Relaxed structures from a DFT study of O on C's site next to P on C's site in SiC (P63mc)

They can include metastable forms and reference structures, such as a clean host or a free molecule. Learned potentials proposed many of the starting structures, and made any amorphous part.

A periodic cell (C78OPSi80, charge +1), relaxed in r2SCAN:
160
Lattice="-6.1558 10.6621 0 7.6947 -2.6655 -10.0771 -12.3115 -5.3311 0" pbc="T T T"
Si -6.144 -5.32 -10.073
Si -7.687 -2.663 -10.075
Si 4.624 -2.665 -10.075
Si -4.604 -2.638 -10.07
Si -6.158 -0.008 -10.063
Si -4.62 2.646 -10.066
Si 3.074 5.331 -10.074
O -2.578 -0.274 -8.597
C -6.134 -5.294 -8.186
C -3.088 -5.298 -8.192
C -7.682 -2.655 -8.188
C -1.495 -2.715 -8.205
C 1.556 -2.684 -8.192
C 4.623 -2.658 -8.187
C -4.577 -2.535 -8.173
C 0.106 -0.055 -8.207
C -9.27 0.002 -8.186
C -6.251 0.028 -8.188
C 3.113 -0.002 -8.188
P -1.688 2.504 -8.173
C -10.789 2.679 -8.191
C -7.76 2.692 -8.195
C -4.722 2.685 -8.184
C 1.571 2.659 -8.189
C -6.157 5.319 -8.189
C -0.009 5.332 -8.186
C -3.104 5.35 -8.186
Si -4.614 -6.201 -7.562
Si 0.024 -3.584 -7.56
Si -6.124 -3.502 -7.554
Si -3.075 -3.514 -7.561
Si -1.393 -0.972 -7.63
Si -7.738 -0.886 -7.555
Si 1.608 -0.928 -7.557
Si 4.645 -0.875 -7.556
Si -9.269 1.782 -7.561
Si -6.258 1.803 -7.566
Si 3.117 1.772 -7.554
Si -7.715 4.463 -7.563
Si -3.077 7.12 -7.553
Si 0 7.123 -7.557
Si 0.177 1.651 -7.484
Si -4.636 4.44 -7.542
Si 1.524 4.437 -7.547
Si -1.571 4.585 -7.486
Si -4.704 -0.712 -7.446
Si -3.53 1.504 -7.376
C -7.694 -6.222 -5.663
C -9.231 -3.557 -5.66
C -6.155 -3.554 -5.66
C -3.085 -3.542 -5.67
C -10.784 -0.895 -5.657
C -7.709 -0.892 -5.662
C -1.565 -0.87 -5.735
C 1.543 -0.897 -5.663
C -12.317 1.775 -5.665
C -9.244 1.775 -5.668
C -6.17 1.775 -5.669
C -10.774 4.445 -5.669
C -7.7 4.448 -5.669
C -4.622 4.442 -5.651
C -6.156 7.111 -5.666
C -3.078 7.108 -5.655
C -4.654 -0.898 -5.587
C -3.122 1.772 -5.57
C 0.019 1.762 -5.628
C -1.55 4.457 -5.628
Si -1.547 -2.659 -5.065
Si -10.779 2.666 -5.053
Si -7.701 2.666 -5.057
Si -9.237 5.341 -5.057
Si -9.23 -5.334 -5.035
Si -6.158 -5.336 -5.045
Si -10.76 -2.665 -5.017
Si -7.692 -2.667 -5.036
Si -4.627 -2.672 -5.025
Si -12.312 0.004 -5.027
Si -9.239 -0.003 -5.045
Si -6.184 0.002 -5.013
Si -3.1 -0.014 -5.001
Si -0.002 -0.015 -5.037
Si -13.848 2.667 -5.032
Si -4.648 2.676 -4.997
Si -1.547 2.662 -5.032
Si -6.161 5.333 -5.043
Si -3.092 5.338 -5.014
Si -4.616 7.993 -5.032
C -7.689 -2.676 -3.15
C -12.316 -0.004 -3.153
C -9.225 -0.013 -3.163
C -0.006 -0.01 -3.153
C -10.77 2.652 -3.168
C -7.677 2.655 -3.178
C -12.317 5.315 -3.152
C -9.234 5.336 -3.168
C -6.151 5.329 -3.158
C -7.693 8.008 -3.172
C -9.236 -5.335 -3.149
C -10.77 -2.667 -3.139
C -4.616 -2.671 -3.145
C -6.16 -0.002 -3.135
C -3.071 -0.014 -3.127
C -13.844 2.665 -3.138
C -4.623 2.666 -3.125
C -1.535 2.663 -3.145
C -3.079 5.331 -3.135
C -4.616 7.994 -3.145
Si -10.765 0.861 -2.555
Si -9.211 3.537 -2.6
Si -7.679 6.23 -2.56
Si -7.696 -4.453 -2.519
Si -10.775 -4.447 -2.521
Si -12.309 -1.775 -2.51
Si -9.224 -1.789 -2.521
Si -6.155 -1.784 -2.516
Si -3.076 -1.787 -2.513
Si -13.848 0.888 -2.512
Si -7.693 0.883 -2.525
Si -4.616 0.883 -2.51
Si -1.536 0.886 -2.511
Si -12.297 3.54 -2.511
Si -15.388 3.552 -2.514
Si -6.153 3.556 -2.521
Si -3.074 3.553 -2.511
Si -10.792 6.221 -2.549
Si -4.615 6.22 -2.513
Si -6.155 8.882 -2.518
C -10.748 0.841 -0.682
C -9.176 3.524 -0.735
C -10.797 6.219 -0.661
C -7.676 6.225 -0.659
C -10.78 -4.44 -0.629
C -12.305 -1.759 -0.613
C -9.218 -1.8 -0.631
C -6.151 -1.788 -0.623
C -13.845 0.892 -0.62
C -7.681 0.878 -0.631
C -4.609 0.884 -0.619
C -1.536 0.896 -0.619
C -12.255 3.513 -0.57
C -15.385 3.554 -0.621
C -6.132 3.554 -0.63
C -3.066 3.557 -0.621
C -13.847 6.197 -0.625
C -4.614 6.219 -0.619
C -9.232 8.879 -0.618
C -6.16 8.883 -0.622
Si -9.237 5.309 -0.253
Si -10.66 2.594 -0.148
Si -10.772 -2.66 -0.002
Si -7.686 -2.685 0
Si -9.211 -0.032 -0.021
Si -6.143 -0.012 -0.003
Si -0.004 0.003 -0.001
Si -7.648 2.652 -0.029
Si -4.596 2.662 -0.001
Si -15.403 5.332 -0.004
Si -6.145 5.324 -0.007
Si -10.771 7.993 -0.004
Si -7.699 7.995 -0.003
